Relaxed structures from a DFT study of gaseous MoO2Cl(NH2); name: amidochlorodioxomolybdenum

They can include metastable forms and fragments. An ion may have rearranged or come apart. Learned potentials proposed many of the starting structures.

The neutral form of MoO2Cl(NH2) (1 Cl, 2 H, 1 Mo, 1 N and 2 O atoms, singlet), relaxed in ωB97X-D3(BJ):
7
pbc="F F F"
Mo -0.578 0.222 -0.363
O -0.976 -0.881 -1.55
O -0.307 1.725 -1.034
Cl -2.262 0.353 1.15
N 1.031 -0.362 0.492
H 1.752 0.268 0.812
H 1.341 -1.324 0.494

The cation of MoO2Cl(NH2) (1 Cl, 2 H, 1 Mo, 1 N and 2 O atoms, charge +1, doublet), relaxed in ωB97X-D3(BJ):
7
pbc="F F F"
Mo -0.684 0.043 -0.499
O -0.742 -1.368 -1.345
O -0.404 1.252 -1.58
Cl -2.464 0.384 0.757
N 1.104 -0.08 0.682
H 1.679 0.723 0.955
H 1.512 -0.954 1.031
